Relaxed crystal structures

GaF3 (R-3c), relaxed in PBE:
{"group": "R-3c", "cell": {"a": 5.116, "c": 13.254}, "sites": [["Ga", "6b", 0, 0, 0], ["F", "18e", 0.3956, 0, 0.25]]}

K3GaF6 (Fm-3m), relaxed in PBE:
{"group": "Fm-3m", "cell": {"a": 8.869}, "sites": [["Ga", "4a", 0, 0, 0], ["K", "4b", 0.5, 0.5, 0.5], ["K", "8c", 0.25, 0.25, 0.25], ["F", "24e", 0.2169, 0, 0]]}

Cs2KGaF6 (Fm-3m), relaxed in PBE:
{"group": "Fm-3m", "cell": {"a": 9.16}, "sites": [["Ga", "4a", 0, 0, 0], ["K", "4b", 0.5, 0.5, 0.5], ["Cs", "8c", 0.25, 0.25, 0.25], ["F", "24e", 0.2119, 0, 0]]}

Cs2NaGaF6 (Fm-3m), relaxed in PBE:
{"group": "Fm-3m", "cell": {"a": 8.853}, "sites": [["Ga", "4a", 0, 0, 0], ["Na", "4b", 0.5, 0.5, 0.5], ["Cs", "8c", 0.25, 0.25, 0.25], ["F", "24e", 0.2202, 0, 0]]}

LiBaGaF6 (F-43m), relaxed in PBE:
{"group": "F-43m", "cell": {"a": 8.021}, "sites": [["Ga", "4a", 0, 0, 0], ["Li", "4b", 0.5, 0.5, 0.5], ["Ba", "4c", 0.25, 0.25, 0.25], ["F", "24f", 0.24, 0, 0]]}

RbCaGaF6 (F-43m), relaxed in PBE:
{"group": "F-43m", "cell": {"a": 8.427}, "sites": [["Ga", "4a", 0, 0, 0], ["Ca", "4b", 0.5, 0.5, 0.5], ["Rb", "4c", 0.25, 0.25, 0.25], ["F", "24f", 0.2295, 0, 0]]}

CsSrGaF6 (F-43m), relaxed in PBE:
{"group": "F-43m", "cell": {"a": 8.786}, "sites": [["Ga", "4a", 0, 0, 0], ["Sr", "4b", 0.5, 0.5, 0.5], ["Cs", "4c", 0.25, 0.25, 0.25], ["F", "24f", 0.2209, 0, 0]]}

Rb2LiGaF6 (Fm-3m), relaxed in PBE:
{"group": "Fm-3m", "cell": {"a": 8.331}, "sites": [["Ga", "4a", 0, 0, 0], ["Li", "4b", 0.5, 0.5, 0.5], ["Rb", "8c", 0.25, 0.25, 0.25], ["F", "24e", 0.2335, 0, 0]]}
